Relaxed structures from a DFT study of a Si vacancy near the interface of pseudomorphic Si0.75Ge0.25 on Si(001)

They can include metastable forms and reference structures, such as a clean host or a free molecule. Learned potentials proposed many of the starting structures, and made any amorphous part.

A periodic cell (Ge30Si209), relaxed in r2SCAN:
239
Lattice="12.174 0 0 0 12.174 0 0 0 32.9198" pbc="T T T"
Si 7.915 0.599 0.692
Si 11.563 1.854 0.695
Si 3.037 3.032 0.715
Si 6.682 4.287 0.695
Ge 10.346 5.475 0.717
Si 1.829 6.685 0.711
Si 5.47 7.926 0.709
Ge 9.121 9.134 0.715
Ge 0.626 10.31 0.693
Si 4.267 11.565 0.72
Ge 0.011 0.026 2.091
Si 3.658 1.216 2.085
Ge 7.31 2.443 2.087
Si 10.969 3.633 2.108
Si 2.407 4.852 2.065
Si 6.106 6.109 2.059
Si 9.751 7.309 2.121
Si 1.229 8.481 2.11
Si 4.856 9.738 2.091
Si 8.473 10.978 2.091
Ge 4.249 5.498 3.441
Si 7.912 6.71 3.44
Si 1.862 0.61 3.471
Si 5.469 1.798 3.464
Si 9.163 3.03 3.48
Si 0.603 4.276 3.463
Si 11.58 7.895 3.479
Si 3.039 9.136 3.469
Si 6.671 10.352 3.464
Ge 10.307 11.568 3.5
Si 6.088 0.003 4.842
Si 3.612 7.32 4.844
Si 7.296 8.516 4.794
Si 10.973 9.71 4.833
Si 2.464 10.973 4.828
Si 9.721 1.244 4.896
Ge 1.209 2.435 4.871
Ge 4.869 3.627 4.878
Ge 8.533 4.879 4.856
Si 0.005 6.079 4.86
Si 7.888 0.639 6.224
Si 1.823 6.685 6.229
Ge 5.48 7.885 6.208
Ge 9.134 9.079 6.207
Ge 0.619 10.367 6.227
Si 4.261 11.614 6.203
Si 11.535 1.826 6.273
Si 3.03 3.05 6.284
Si 6.707 4.254 6.263
Si 10.383 5.465 6.255
Si 12.173 0.028 7.646
Si 3.655 1.225 7.618
Si 7.304 2.44 7.619
Si 10.959 3.651 7.641
Si 2.431 4.879 7.626
Si 6.081 6.053 7.627
Si 9.723 7.249 7.623
Si 1.209 8.5 7.588
Ge 4.881 9.786 7.602
Ge 8.536 10.974 7.616
Si 1.835 0.629 8.99
Si 5.477 1.854 8.976
Si 9.125 3.032 8.997
Si 0.616 4.268 9.002
Si 4.264 5.445 8.992
Si 7.904 6.649 8.979
Ge 11.555 7.915 9.007
Ge 3.007 9.145 9.004
Si 6.708 10.356 9.004
Si 10.372 11.574 9.024
Ge 6.113 0.031 10.375
Si 9.726 1.212 10.366
Si 1.258 2.454 10.358
Si 4.871 3.642 10.381
Si 8.485 4.842 10.358
Si 0.026 6.074 10.387
Ge 3.659 7.269 10.409
Ge 7.314 8.504 10.378
Si 10.952 9.763 10.412
Si 2.381 10.988 10.377
Ge 11.59 1.797 11.731
Ge 10.319 5.507 11.736
Si 7.94 0.637 11.787
Si 3.055 3.046 11.758
Si 6.687 4.253 11.759
Si 1.812 6.668 11.794
Si 5.498 7.874 11.795
Si 9.134 9.165 11.78
Si 0.609 10.344 11.769
Ge 4.223 11.583 11.768
Si 7.317 2.456 13.144
Si 2.457 4.852 13.143
Si 9.696 7.34 13.137
Si 1.242 8.522 13.12
Si 8.52 10.983 13.147
Si 3.617 1.24 13.164
Ge 10.951 3.647 13.166
Si 6.088 6.06 13.158
Ge 4.888 9.715 13.182
Si 0.015 12.146 13.153
Si 1.825 0.57 14.525
Si 9.096 3.077 14.546
Si 0.654 4.222 14.496
Si 4.261 5.472 14.535
Si 7.9 6.705 14.522
Ge 11.555 7.945 14.502
Si 3.027 9.104 14.545
Si 10.346 11.59 14.492
Ge 5.476 1.831 14.557
Si 6.734 10.364 14.56
Ge 9.721 1.232 15.927
Ge 1.228 2.407 15.935
Si 8.517 4.904 15.906
Ge 0.034 6.037 15.873
Si 3.657 7.299 15.906
Si 7.312 8.519 15.905
Si 10.931 9.804 15.871
Si 2.429 10.929 15.898
Si 4.87 3.692 15.951
Si 6.086 12.143 15.952
Si 0.577 10.345 17.249
Si 7.896 0.576 17.33
Si 11.557 1.829 17.348
Si 3.06 3.074 17.326
Si 6.72 4.283 17.294
Si 10.357 5.484 17.27
Si 1.831 6.716 17.28
Si 5.482 7.918 17.275
Si 9.16 9.12 17.253
Si 4.23 11.548 17.287
Si 10.077 7.408 18.591
Si 0.888 8.43 18.587
Si 4.754 9.697 18.65
Si 3.642 1.219 18.653
Si 7.316 2.436 18.654
Si 10.971 3.694 18.671
Si 2.447 4.926 18.672
Si 6.199 6.137 18.653
Si 8.51 10.893 18.663
Si 12.149 12.133 18.665
Si 1.784 0.667 20.01
Si 5.479 1.826 20.01
Si 9.167 2.986 20.018
Si 0.551 4.507 20.045
Si 4.317 5.528 20.006
Si 8.138 6.747 19.969
Si 2.818 9.089 19.969
Si 6.64 10.297 20.001
Si 10.399 11.318 20.043
Si 1.173 2.559 21.35
Si 9.779 1.091 21.352
Si 4.874 3.672 21.358
Si 8.568 4.862 21.355
Si 12.049 6.459 21.419
Si 3.611 7.335 21.357
Si 7.34 8.494 21.36
Si 11.076 9.367 21.42
Si 2.385 10.97 21.355
Si 6.084 12.154 21.355
Si 7.923 0.581 22.712
Si 11.563 1.826 22.712
Si 3.031 3.07 22.71
Si 6.712 4.274 22.705
Si 5.476 7.913 22.698
Si 4.243 11.554 22.703
Si 10.35 5.511 22.753
Si 1.802 6.734 22.751
Si 9.149 9.095 22.753
Si 0.603 10.317 22.752
Si 12.168 0.001 24.083
Si 3.64 1.221 24.056
Si 7.315 2.432 24.058
Si 10.958 3.652 24.083
Si 2.415 4.878 24.086
Si 6.074 6.088 24.074
Si 9.702 7.288 24.146
Si 1.25 8.539 24.145
Si 4.879 9.74 24.073
Si 8.538 10.949 24.09
Si 1.829 0.607 25.437
Si 5.477 1.826 25.414
Si 9.125 3.046 25.439
Si 4.251 5.481 25.438
Si 6.701 10.344 25.441
Si 0.603 4.257 25.452
Si 7.877 6.687 25.479
Si 11.563 7.914 25.463
Si 3.078 9.14 25.476
Si 10.351 11.572 25.455
Si 6.085 0.006 26.793
Si 9.737 1.225 26.811
Si 1.218 2.431 26.807
Si 4.866 3.645 26.791
Si 8.506 4.856 26.817
Si 12.169 6.084 26.818
Si 3.662 7.301 26.818
Si 7.293 8.525 26.822
Si 10.958 9.744 26.818
Si 2.446 10.969 26.815
Si 7.905 0.612 28.164
Si 11.566 1.83 28.172
Si 3.048 3.042 28.163
Si 6.681 4.248 28.173
Si 10.338 5.472 28.171
Si 1.828 6.696 28.17
Si 5.477 7.91 28.183
Si 9.127 9.135 28.173
Si 0.616 10.352 28.169
Si 4.268 11.576 28.174
Si 0.005 0.003 29.53
Si 3.655 1.225 29.538
Si 7.294 2.427 29.538
Si 10.955 3.653 29.539
Si 2.439 4.87 29.527
Si 6.08 6.079 29.535
Si 9.731 7.301 29.527
Si 1.222 8.525 29.53
Si 4.869 9.741 29.529
Si 8.517 10.963 29.531
Si 1.828 0.611 30.895
Si 5.473 1.827 30.91
Si 9.123 3.038 30.894
Si 0.616 4.264 30.891
Si 4.256 5.478 30.902
Si 7.904 6.693 30.888
Si 11.563 7.908 30.878
Si 3.051 9.129 30.893
Si 6.69 10.351 30.892
Si 10.349 11.574 30.886
Si 8.497 4.865 32.243
Si 0.02 6.097 32.246
Si 7.275 8.515 32.244
Si 10.951 9.736 32.222
Si 2.47 10.962 32.245
Si 9.741 1.218 32.262
Si 1.22 2.438 32.257
Si 4.857 3.654 32.27
Si 3.649 7.305 32.268
Si 6.085 12.17 32.265

A periodic cell (Ge30Si209), relaxed in r2SCAN:
239
Lattice="12.174 0 0 0 12.174 0 0 0 32.9198" pbc="T T T"
Si 7.921 0.601 0.681
Si 11.569 1.856 0.686
Si 3.046 3.034 0.704
Si 6.688 4.289 0.683
Ge 10.349 5.477 0.708
Si 1.836 6.687 0.702
Si 5.478 7.929 0.698
Ge 9.126 9.136 0.705
Ge 0.635 10.312 0.684
Si 4.277 11.568 0.708
Ge 0.019 0.028 2.086
Si 3.668 1.219 2.079
Ge 7.318 2.446 2.081
Si 10.975 3.636 2.103
Si 2.416 4.853 2.06
Si 6.115 6.113 2.054
Si 9.757 7.312 2.117
Si 1.238 8.483 2.106
Si 4.866 9.741 2.085
Si 8.479 10.98 2.086
Ge 4.259 5.5 3.441
Si 7.92 6.716 3.444
Si 1.871 0.613 3.469
Si 5.478 1.801 3.465
Si 9.169 3.034 3.48
Si 0.61 4.279 3.461
Si 11.587 7.899 3.478
Si 3.049 9.139 3.469
Si 6.678 10.355 3.467
Ge 10.313 11.572 3.499
Si 6.097 0.007 4.849
Si 3.622 7.322 4.848
Si 7.305 8.522 4.806
Si 10.98 9.715 4.837
Si 2.475 10.978 4.832
Si 9.727 1.248 4.901
Ge 1.218 2.439 4.874
Ge 4.88 3.63 4.884
Ge 8.54 4.883 4.863
Si 0.012 6.082 4.862
Si 7.896 0.647 6.24
Si 1.831 6.687 6.234
Ge 5.488 7.884 6.223
Ge 9.145 9.092 6.222
Ge 0.628 10.374 6.233
Si 4.27 11.618 6.215
Si 11.542 1.833 6.28
Si 3.039 3.052 6.292
Si 6.717 4.257 6.278
Si 10.39 5.472 6.264
Si 3.663 1.23 7.635
Si 7.312 2.445 7.644
Si 2.438 4.88 7.636
Si 9.73 7.257 7.637
Si 1.218 8.505 7.595
Ge 4.894 9.789 7.618
Ge 8.551 10.99 7.642
Si 0.009 0.037 7.656
Si 10.968 3.658 7.654
Si 6.087 6.052 7.65
Si 1.839 0.638 9.01
Si 5.48 1.859 9.004
Si 9.138 3.04 9.021
Si 0.626 4.272 9.02
Si 4.263 5.44 9.016
Si 7.913 6.657 9.001
Ge 11.566 7.923 9.019
Ge 3.014 9.148 9.016
Si 6.721 10.36 9.027
Si 10.394 11.595 9.054
Ge 6.122 0.032 10.402
Si 9.758 1.238 10.412
Si 1.263 2.461 10.389
Si 4.859 3.638 10.422
Si 8.499 4.852 10.383
Si 0.042 6.084 10.402
Ge 3.664 7.273 10.427
Ge 7.324 8.509 10.41
Si 10.967 9.771 10.431
Si 2.382 10.991 10.391
Si 7.964 0.638 11.804
Ge 11.618 1.836 11.811
Si 3.036 3.041 11.819
Si 6.689 4.264 11.773
Ge 10.343 5.517 11.758
Si 1.818 6.683 11.82
Si 5.496 7.883 11.82
Si 9.158 9.164 11.806
Si 0.618 10.349 11.797
Ge 4.218 11.584 11.786
Si 7.331 2.462 13.141
Si 3.589 1.206 13.216
Si 2.457 4.88 13.191
Si 6.101 6.072 13.179
Si 9.738 7.34 13.169
Si 1.247 8.531 13.161
Ge 4.857 9.72 13.209
Si 8.535 10.977 13.169
Si 0.018 12.139 13.199
Ge 11.003 3.721 13.258
Ge 5.482 1.826 14.536
Si 9.105 3.092 14.549
Si 7.932 6.703 14.52
Si 6.723 10.368 14.544
Si 10.354 11.57 14.541
Si 1.801 0.512 14.622
Si 0.697 4.357 14.646
Si 4.274 5.484 14.561
Ge 11.581 7.957 14.572
Si 3.01 9.104 14.611
Ge 9.707 1.233 15.915
Ge 1.237 2.428 15.945
Si 4.899 3.681 15.928
Si 8.555 4.911 15.916
Si 7.328 8.529 15.863
Si 6.061 12.144 15.929
Si 3.681 7.301 15.96
Si 10.936 9.786 15.96
Ge 0.158 6.231 16.138
Si 2.33 10.829 16.071
Si 5.544 7.914 17.233
Si 7.862 0.597 17.299
Si 11.546 1.838 17.311
Si 3.1 3.06 17.301
Si 6.732 4.281 17.276
Si 10.37 5.508 17.31
Si 9.096 9.144 17.251
Si 4.227 11.525 17.284
Si 0.463 10.171 17.525
Si 2.052 6.962 17.636
Si 3.656 1.202 18.64
Si 7.304 2.443 18.639
Si 6.119 6.098 18.631
Si 9.746 7.354 18.623
Si 4.869 9.688 18.61
Si 8.491 10.95 18.64
Si 10.964 3.671 18.659
Si 2.502 4.89 18.668
Si 12.127 12.166 18.653
Si 11.647 8.151 19.749
Si 2.951 8.833 19.686
Si 1.812 0.576 19.974
Si 5.486 1.803 19.995
Si 9.129 3.059 19.999
Si 0.64 4.291 19.983
Si 4.332 5.428 20.027
Si 7.933 6.718 19.998
Si 6.673 10.323 19.997
Si 10.297 11.605 20.014
Si 0.053 6.237 21.192
Si 2.385 10.776 21.155
Si 1.224 2.43 21.337
Si 8.539 4.893 21.347
Si 3.675 7.276 21.309
Si 10.941 9.76 21.313
Si 6.075 12.146 21.346
Si 9.711 1.244 21.37
Si 4.91 3.611 21.375
Si 7.305 8.521 21.358
Si 10.405 5.552 22.622
Si 4.201 11.476 22.603
Si 7.894 0.603 22.718
Si 11.569 1.836 22.698
Si 3.048 3.03 22.7
Si 6.725 4.257 22.721
Si 1.835 6.707 22.662
Si 5.477 7.911 22.697
Si 9.133 9.131 22.698
Si 0.613 10.333 22.653
Si 3.632 1.157 24.006
Si 10.981 3.699 24.016
Si 2.43 4.872 24.038
Si 9.755 7.31 24.049
Si 1.221 8.522 24.04
Si 4.86 9.732 24.046
Si 0.015 12.166 24.034
Si 7.311 2.429 24.078
Si 6.086 6.084 24.059
Si 8.529 10.955 24.064
Si 1.827 0.6 25.412
Si 5.46 1.795 25.391
Si 9.155 3.062 25.4
Si 0.615 4.27 25.414
Si 4.254 5.477 25.41
Si 7.922 6.694 25.411
Si 11.576 7.916 25.417
Si 3.039 9.128 25.415
Si 6.691 10.344 25.411
Si 10.365 11.563 25.411
Si 9.762 1.228 26.767
Si 1.223 2.436 26.772
Si 4.857 3.634 26.757
Si 8.525 4.868 26.777
Si 0.004 6.09 26.784
Si 3.652 7.302 26.777
Si 7.309 8.52 26.774
Si 10.966 9.741 26.782
Si 2.438 10.954 26.781
Si 6.087 12.169 26.777
Si 7.922 0.615 28.127
Si 11.578 1.83 28.146
Si 3.045 3.043 28.142
Si 6.688 4.247 28.126
Si 10.349 5.477 28.145
Si 1.831 6.698 28.148
Si 5.482 7.907 28.135
Si 9.135 9.134 28.141
Si 0.617 10.349 28.148
Si 4.263 11.564 28.147
Si 0.012 0.003 29.51
Si 3.657 1.22 29.512
Si 7.305 2.431 29.503
Si 10.963 3.655 29.516
Si 2.441 4.871 29.508
Si 6.081 6.076 29.497
Si 9.738 7.303 29.504
Si 1.227 8.525 29.513
Si 4.879 9.733 29.501
Si 8.529 10.966 29.502
Si 1.835 0.611 30.88
Si 5.482 1.827 30.881
Si 9.129 3.041 30.872
Si 0.621 4.265 30.877
Si 4.262 5.479 30.88
Si 7.905 6.693 30.861
Si 11.567 7.909 30.864
Si 3.061 9.126 30.875
Si 6.699 10.353 30.866
Si 10.357 11.575 30.868
Si 9.747 1.22 32.246
Si 1.226 2.439 32.245
Si 8.502 4.868 32.225
Si 0.024 6.099 32.236
Si 7.282 8.516 32.225
Si 10.958 9.738 32.21
Si 2.48 10.961 32.231
Si 6.093 12.172 32.245
Si 4.866 3.654 32.251
Si 3.658 7.304 32.255

A periodic cell (Ge30Si209, charge +1, net moment 1 μB), relaxed in r2SCAN:
239
Lattice="12.174 0 0 0 12.174 0 0 0 32.9198" pbc="T T T"
Si 7.917 0.595 0.689
Si 11.567 1.849 0.694
Si 3.04 3.028 0.711
Si 6.682 4.282 0.69
Ge 10.345 5.47 0.715
Si 1.831 6.68 0.708
Si 5.47 7.92 0.705
Ge 9.122 9.131 0.715
Ge 0.63 10.305 0.692
Si 4.271 11.561 0.716
Ge 0.014 0.022 2.09
Si 3.66 1.213 2.082
Ge 7.311 2.44 2.085
Si 10.97 3.63 2.107
Si 2.409 4.848 2.063
Si 6.107 6.105 2.057
Si 9.752 7.306 2.121
Si 1.231 8.477 2.109
Si 4.858 9.734 2.088
Si 8.474 10.975 2.09
Ge 4.25 5.497 3.442
Si 7.911 6.709 3.44
Si 1.864 0.61 3.471
Si 5.47 1.797 3.464
Si 9.163 3.029 3.479
Si 0.604 4.275 3.462
Si 11.581 7.894 3.478
Si 3.04 9.135 3.468
Si 6.671 10.352 3.463
Ge 10.307 11.568 3.499
Si 6.088 0.004 4.843
Si 3.612 7.32 4.845
Si 7.295 8.517 4.795
Si 10.973 9.711 4.833
Si 2.466 10.975 4.829
Si 9.72 1.244 4.897
Ge 1.209 2.436 4.873
Ge 4.869 3.627 4.879
Ge 8.531 4.878 4.856
Si 0.004 6.078 4.86
Si 7.886 0.644 6.228
Si 1.822 6.687 6.229
Ge 5.479 7.888 6.21
Ge 9.134 9.084 6.207
Ge 0.619 10.372 6.228
Si 4.261 11.619 6.206
Si 11.533 1.83 6.275
Si 3.029 3.053 6.287
Si 6.705 4.256 6.266
Si 10.38 5.468 6.255
Si 12.172 0.033 7.648
Si 3.654 1.23 7.625
Si 7.301 2.444 7.626
Si 10.953 3.656 7.644
Si 2.427 4.882 7.628
Si 6.078 6.057 7.63
Si 9.72 7.254 7.623
Si 1.208 8.504 7.588
Ge 4.883 9.792 7.605
Ge 8.537 10.98 7.619
Si 1.832 0.637 8.996
Si 5.473 1.862 8.988
Si 9.12 3.04 9.004
Si 0.61 4.274 9.005
Si 4.259 5.451 8.995
Si 7.9 6.656 8.98
Ge 11.553 7.923 9.005
Ge 3.006 9.152 9.004
Si 6.709 10.364 9.01
Si 10.372 11.583 9.028
Ge 6.116 0.039 10.388
Si 9.727 1.222 10.374
Si 1.249 2.463 10.364
Si 4.862 3.652 10.392
Si 8.478 4.854 10.364
Si 0.021 6.085 10.387
Ge 3.657 7.277 10.412
Ge 7.311 8.511 10.383
Si 10.95 9.77 10.413
Si 2.377 10.993 10.379
Ge 11.586 1.81 11.748
Ge 10.316 5.521 11.738
Si 7.947 0.648 11.8
Si 3.04 3.062 11.768
Si 6.679 4.271 11.769
Si 1.806 6.683 11.794
Si 5.494 7.883 11.803
Si 9.132 9.172 11.782
Si 0.604 10.353 11.772
Ge 4.218 11.588 11.771
Si 7.322 2.478 13.148
Si 9.693 7.349 13.143
Si 1.232 8.533 13.126
Si 3.605 1.247 13.159
Ge 10.951 3.672 13.178
Si 2.444 4.877 13.154
Si 6.081 6.079 13.178
Ge 4.876 9.72 13.191
Si 8.52 10.984 13.154
Si 0.005 12.148 13.162
Si 1.815 0.58 14.53
Ge 5.469 1.845 14.532
Si 0.645 4.265 14.52
Si 7.906 6.718 14.539
Ge 11.548 7.959 14.513
Si 10.343 11.58 14.511
Si 9.101 3.106 14.561
Si 4.244 5.494 14.552
Si 3.007 9.113 14.562
Si 6.727 10.371 14.561
Ge 9.712 1.239 15.912
Ge 1.229 2.433 15.92
Si 4.873 3.696 15.93
Si 8.527 4.933 15.942
Ge 0.015 6.081 15.922
Si 3.629 7.319 15.939
Si 7.303 8.531 15.913
Si 10.927 9.793 15.908
Si 2.42 10.941 15.914
Si 6.071 12.165 15.924
Si 7.866 0.615 17.298
Si 11.551 1.856 17.308
Si 3.076 3.067 17.303
Si 6.708 4.292 17.287
Si 5.475 7.926 17.28
Si 9.135 9.152 17.291
Si 0.563 10.367 17.291
Si 4.234 11.562 17.278
Si 10.363 5.527 17.35
Si 1.805 6.718 17.357
Si 12.158 0.027 18.646
Si 3.653 1.223 18.646
Si 7.297 2.453 18.645
Si 6.128 6.119 18.644
Si 4.817 9.732 18.637
Si 8.478 10.964 18.639
Si 10.959 3.676 18.669
Si 2.457 4.881 18.671
Si 9.838 7.409 18.693
Si 1.107 8.55 18.68
Si 1.822 0.613 20.002
Si 5.479 1.828 20.009
Si 9.132 3.035 20.008
Si 0.62 4.277 20.021
Si 4.299 5.493 20.018
Si 7.988 6.725 20.017
Si 2.972 9.114 20.026
Si 6.658 10.334 20.009
Si 10.332 11.541 19.982
Si 10.969 9.679 21.253
Si 9.738 1.204 21.369
Si 1.223 2.436 21.369
Si 4.877 3.653 21.37
Si 8.535 4.868 21.367
Si 0.011 6.094 21.369
Si 3.646 7.3 21.372
Si 7.293 8.517 21.368
Si 2.436 10.965 21.366
Si 6.083 12.171 21.364
Si 7.917 0.59 22.72
Si 11.569 1.812 22.715
Si 3.048 3.043 22.726
Si 6.706 4.256 22.725
Si 10.365 5.471 22.715
Si 1.825 6.684 22.728
Si 5.474 7.906 22.731
Si 9.165 9.085 22.673
Si 0.6 10.29 22.669
Si 4.264 11.562 22.729
Si 3.654 1.213 24.083
Si 7.311 2.424 24.082
Si 10.963 3.639 24.083
Si 2.438 4.859 24.091
Si 6.088 6.078 24.087
Si 9.748 7.287 24.079
Si 1.218 8.508 24.081
Si 4.872 9.733 24.085
Si 8.551 10.935 24.057
Si 12.16 12.14 24.053
Si 1.823 0.582 25.422
Si 5.484 1.815 25.441
Si 9.136 3.028 25.443
Si 0.611 4.249 25.445
Si 4.266 5.466 25.449
Si 7.919 6.684 25.442
Si 11.569 7.901 25.445
Si 3.046 9.124 25.442
Si 6.715 10.325 25.427
Si 10.355 11.544 25.439
Si 9.745 1.203 26.805
Si 1.214 2.414 26.794
Si 4.875 3.638 26.805
Si 8.524 4.855 26.803
Si 0.001 6.075 26.808
Si 3.653 7.295 26.801
Si 7.312 8.509 26.803
Si 10.962 9.725 26.808
Si 2.438 10.948 26.802
Si 6.101 12.159 26.792
Si 7.916 0.595 28.164
Si 11.57 1.814 28.167
Si 3.046 3.026 28.157
Si 6.697 4.247 28.168
Si 10.348 5.464 28.167
Si 1.829 6.687 28.164
Si 5.481 7.902 28.159
Si 9.134 9.122 28.169
Si 0.615 10.339 28.166
Si 4.27 11.555 28.158
Si 3.659 1.209 29.526
Si 7.304 2.421 29.529
Si 10.959 3.642 29.533
Si 2.437 4.857 29.519
Si 6.082 6.075 29.524
Si 9.736 7.291 29.525
Si 1.224 8.514 29.527
Si 4.876 9.727 29.518
Si 8.525 10.95 29.531
Si 0.009 12.164 29.527
Si 1.834 0.6 30.89
Si 5.478 1.819 30.898
Si 9.128 3.03 30.891
Si 0.618 4.255 30.888
Si 4.257 5.469 30.892
Si 7.904 6.689 30.883
Si 11.566 7.9 30.878
Si 3.056 9.118 30.886
Si 6.694 10.342 30.887
Si 10.355 11.565 30.886
Si 8.498 4.859 32.238
Si 0.021 6.089 32.245
Si 7.277 8.509 32.242
Si 10.955 9.728 32.222
Si 2.475 10.953 32.24
Si 9.745 1.211 32.261
Si 1.224 2.429 32.253
Si 4.859 3.647 32.262
Si 3.651 7.295 32.263
Si 6.088 12.165 32.258

A periodic cell (Ge30Si209, charge +1, net moment 1 μB), relaxed in r2SCAN:
239
Lattice="12.174 0 0 0 12.174 0 0 0 32.9198" pbc="T T T"
Si 7.923 0.6 0.685
Si 11.571 1.854 0.689
Si 3.046 3.033 0.707
Si 6.689 4.288 0.687
Ge 10.35 5.476 0.711
Si 1.837 6.686 0.705
Si 5.478 7.927 0.703
Ge 9.127 9.134 0.709
Ge 0.635 10.31 0.688
Si 4.277 11.566 0.712
Ge 0.021 0.028 2.087
Si 3.668 1.219 2.08
Ge 7.319 2.446 2.082
Si 10.977 3.635 2.103
Si 2.416 4.853 2.06
Si 6.116 6.112 2.055
Si 9.759 7.312 2.117
Si 1.239 8.483 2.106
Si 4.867 9.742 2.086
Si 8.482 10.98 2.086
Ge 4.258 5.504 3.438
Si 7.92 6.718 3.44
Si 1.871 0.617 3.468
Si 5.478 1.804 3.462
Si 9.171 3.036 3.477
Si 0.611 4.282 3.459
Si 11.589 7.902 3.476
Si 3.049 9.143 3.466
Si 6.679 10.36 3.463
Ge 10.314 11.575 3.497
Si 6.098 0.012 4.844
Si 3.623 7.327 4.842
Si 7.307 8.527 4.797
Si 10.983 9.719 4.832
Si 2.475 10.983 4.828
Si 9.729 1.252 4.896
Ge 1.217 2.443 4.87
Ge 4.879 3.635 4.877
Ge 8.541 4.886 4.855
Si 0.013 6.086 4.857
Si 7.896 0.653 6.23
Si 1.831 6.695 6.226
Ge 5.49 7.895 6.209
Ge 9.146 9.098 6.212
Ge 0.628 10.382 6.227
Si 4.27 11.627 6.207
Si 11.542 1.84 6.274
Si 3.038 3.061 6.283
Si 6.716 4.265 6.266
Si 10.39 5.478 6.254
Si 0.01 0.045 7.648
Si 3.663 1.24 7.624
Si 7.311 2.454 7.629
Si 10.965 3.667 7.645
Si 2.438 4.891 7.625
Si 6.091 6.065 7.631
Si 9.733 7.264 7.624
Si 1.22 8.513 7.586
Ge 4.895 9.798 7.604
Ge 8.553 10.996 7.627
Si 1.842 0.65 8.999
Si 5.481 1.873 8.988
Si 9.132 3.052 9.008
Si 0.623 4.285 9.005
Si 4.269 5.461 8.992
Si 7.915 6.665 8.983
Ge 11.566 7.934 9.006
Ge 3.017 9.161 9.002
Si 6.722 10.37 9.009
Si 10.39 11.604 9.04
Ge 6.124 0.044 10.38
Si 9.749 1.248 10.39
Si 1.263 2.478 10.371
Si 4.87 3.666 10.393
Si 8.492 4.864 10.371
Si 0.039 6.095 10.388
Ge 3.668 7.286 10.41
Ge 7.328 8.518 10.387
Si 10.965 9.781 10.416
Si 2.388 11.004 10.377
Ge 10.337 5.529 11.742
Si 7.957 0.652 11.788
Ge 11.61 1.847 11.778
Si 3.049 3.08 11.777
Si 6.685 4.282 11.768
Si 1.819 6.698 11.798
Si 5.505 7.892 11.799
Si 9.153 9.177 11.787
Si 0.618 10.366 11.774
Ge 4.228 11.598 11.768
Si 7.33 2.476 13.13
Si 9.721 7.351 13.148
Si 1.249 8.548 13.132
Si 8.532 10.992 13.148
Si 3.617 1.259 13.156
Ge 10.989 3.723 13.229
Si 2.456 4.9 13.172
Si 6.091 6.091 13.18
Ge 4.883 9.729 13.184
Si 0.018 12.161 13.168
Si 1.827 0.599 14.528
Ge 5.484 1.848 14.527
Si 9.105 3.094 14.538
Si 7.924 6.715 14.522
Ge 11.576 7.965 14.529
Si 6.736 10.376 14.544
Si 10.354 11.585 14.51
Si 0.686 4.347 14.602
Si 4.254 5.511 14.564
Si 3.024 9.125 14.564
Ge 9.719 1.237 15.904
Ge 1.238 2.449 15.929
Si 4.885 3.701 15.925
Si 8.535 4.907 15.904
Si 7.334 8.538 15.881
Si 10.948 9.795 15.914
Si 2.423 10.951 15.917
Si 6.082 12.164 15.918
Si 3.644 7.341 15.965
Ge 0.105 6.207 16.068
Si 5.52 7.928 17.246
Si 7.88 0.604 17.293
Si 11.556 1.843 17.299
Si 3.086 3.083 17.298
Si 6.721 4.283 17.274
Si 10.356 5.478 17.291
Si 9.134 9.152 17.261
Si 0.578 10.388 17.264
Si 4.247 11.563 17.266
Si 1.931 6.926 17.571
Si 12.156 0.003 18.64
Si 3.656 1.223 18.636
Si 7.302 2.443 18.636
Si 6.11 6.102 18.628
Si 9.759 7.322 18.606
Si 4.82 9.706 18.605
Si 8.484 10.945 18.636
Si 10.959 3.661 18.658
Si 2.47 4.911 18.675
Si 2.912 8.918 19.787
Si 1.827 0.576 19.981
Si 5.487 1.807 19.997
Si 9.133 3.033 20
Si 0.636 4.236 19.998
Si 4.316 5.443 20.026
Si 7.933 6.698 20.008
Si 11.515 7.88 20.043
Si 6.652 10.319 19.992
Si 10.321 11.562 19.987
Si 2.392 10.82 21.218
Si 0.046 6.068 21.349
Si 3.648 7.279 21.32
Si 10.972 9.748 21.341
Si 6.076 12.146 21.348
Si 9.73 1.205 21.361
Si 1.229 2.401 21.356
Si 4.897 3.617 21.372
Si 8.535 4.862 21.354
Si 7.3 8.514 21.351
Si 4.221 11.488 22.639
Si 7.905 0.586 22.714
Si 11.57 1.808 22.711
Si 3.052 3.019 22.714
Si 6.713 4.243 22.727
Si 10.353 5.475 22.712
Si 1.852 6.678 22.725
Si 5.47 7.902 22.703
Si 9.127 9.108 22.71
Si 0.624 10.326 22.7
Si 3.64 1.159 24.032
Si 7.314 2.412 24.079
Si 10.973 3.639 24.07
Si 2.446 4.844 24.078
Si 6.086 6.074 24.066
Si 9.751 7.295 24.075
Si 1.223 8.506 24.073
Si 4.864 9.722 24.06
Si 8.533 10.945 24.073
Si 0.011 12.156 24.066
Si 1.832 0.591 25.431
Si 5.47 1.787 25.408
Si 9.14 3.03 25.433
Si 0.617 4.249 25.439
Si 4.267 5.461 25.436
Si 7.914 6.683 25.431
Si 11.574 7.902 25.44
Si 3.047 9.117 25.435
Si 6.697 10.329 25.424
Si 10.361 11.549 25.433
Si 9.754 1.205 26.797
Si 1.227 2.421 26.795
Si 4.872 3.621 26.779
Si 8.525 4.854 26.792
Si 0.005 6.075 26.801
Si 3.658 7.291 26.793
Si 7.309 8.51 26.792
Si 10.964 9.728 26.801
Si 2.442 10.944 26.797
Si 6.092 12.157 26.79
Si 6.694 4.238 28.148
Si 7.918 0.599 28.151
Si 11.577 1.818 28.162
Si 3.052 3.033 28.156
Si 10.349 5.466 28.158
Si 1.833 6.689 28.159
Si 5.483 7.899 28.152
Si 9.134 9.123 28.158
Si 0.618 10.34 28.16
Si 4.267 11.555 28.158
Si 3.662 1.212 29.523
Si 7.308 2.421 29.52
Si 10.964 3.645 29.527
Si 2.445 4.863 29.518
Si 6.084 6.069 29.511
Si 9.738 7.293 29.516
Si 1.228 8.516 29.522
Si 4.88 9.726 29.514
Si 8.528 10.952 29.521
Si 0.014 12.167 29.522
Si 1.837 0.605 30.887
Si 5.483 1.822 30.893
Si 9.132 3.034 30.884
Si 0.622 4.26 30.883
Si 4.263 5.474 30.889
Si 7.906 6.688 30.873
Si 11.569 7.903 30.871
Si 3.061 9.121 30.883
Si 6.699 10.345 30.88
Si 10.358 11.568 30.878
Si 1.228 2.435 32.249
Si 8.503 4.863 32.232
Si 0.026 6.094 32.24
Si 7.283 8.511 32.234
Si 10.96 9.732 32.216
Si 2.481 10.957 32.237
Si 9.75 1.215 32.254
Si 4.866 3.65 32.258
Si 3.658 7.301 32.261
Si 6.095 12.168 32.254
